Relaxed surfaces of CuTeBa2MgO2F (P4/nmm)

Miller indices refer to the conventional cell with roughly a = 4.1 Å, c = 16.7 Å. A slab's termination, or an adsorbate's site, needn't be the most stable one. Unless it was free, the lattice is the bulk crystal's, which may come from another functional.

A (001) slab (4 Ba, 2 Cu, 2 F, 2 Mg, 4 O and 2 Te atoms), relaxed in r2SCAN+rVV10:
16
Lattice="4.1513 0 0 0 4.1513 0 0 0 30.239" pbc="T T F"
F 1.038 1.038 7.737
Ba 3.114 3.114 8.247
Mg 1.038 1.038 9.794
O 3.114 1.038 9.911
O 1.038 3.114 9.911
Ba 3.114 3.114 11.714
Te 1.038 1.038 13.518
Cu 3.114 1.038 15.119
Cu 1.038 3.114 15.119
Te 3.114 3.114 16.721
Ba 1.038 1.038 18.525
O 3.114 1.038 20.328
O 1.038 3.114 20.328
Mg 3.114 3.114 20.445
Ba 1.038 1.038 21.992
F 3.114 3.114 22.502

A (001) slab (8 Ba, 4 Cu, 4 F, 4 Mg, 8 O and 4 Te atoms), relaxed in r2SCAN+rVV10 with the first 18 atoms held:
32
Lattice="4.1513 0 0 0 4.1513 0 0 0 46.8198" pbc="T T F"
Cu 3.114 1.038 15.119
Cu 1.038 3.114 15.119
Te 3.114 3.114 16.701
Ba 1.038 1.038 18.395
O 3.114 1.038 20.145
O 1.038 3.114 20.145
Mg 3.114 3.114 20.229
Ba 1.038 1.038 21.784
F 3.114 3.114 22.339
F 1.038 1.038 24.481
Ba 3.114 3.114 25.036
Mg 1.038 1.038 26.59
O 3.114 1.038 26.675
O 1.038 3.114 26.675
Ba 3.114 3.114 28.424
Te 1.038 1.038 30.119
Cu 3.114 1.038 31.7
Cu 1.038 3.114 31.7
F 1.038 1.038 7.731
Ba 3.114 3.114 8.241
Mg 1.038 1.038 9.787
O 3.114 1.038 9.905
O 1.038 3.114 9.905
Ba 3.114 3.114 11.707
Te 1.038 1.038 13.517
Te 3.114 3.114 33.303
Ba 1.038 1.038 35.113
O 3.114 1.038 36.915
O 1.038 3.114 36.915
Mg 3.114 3.114 37.032
Ba 1.038 1.038 38.579
F 3.114 3.114 39.088
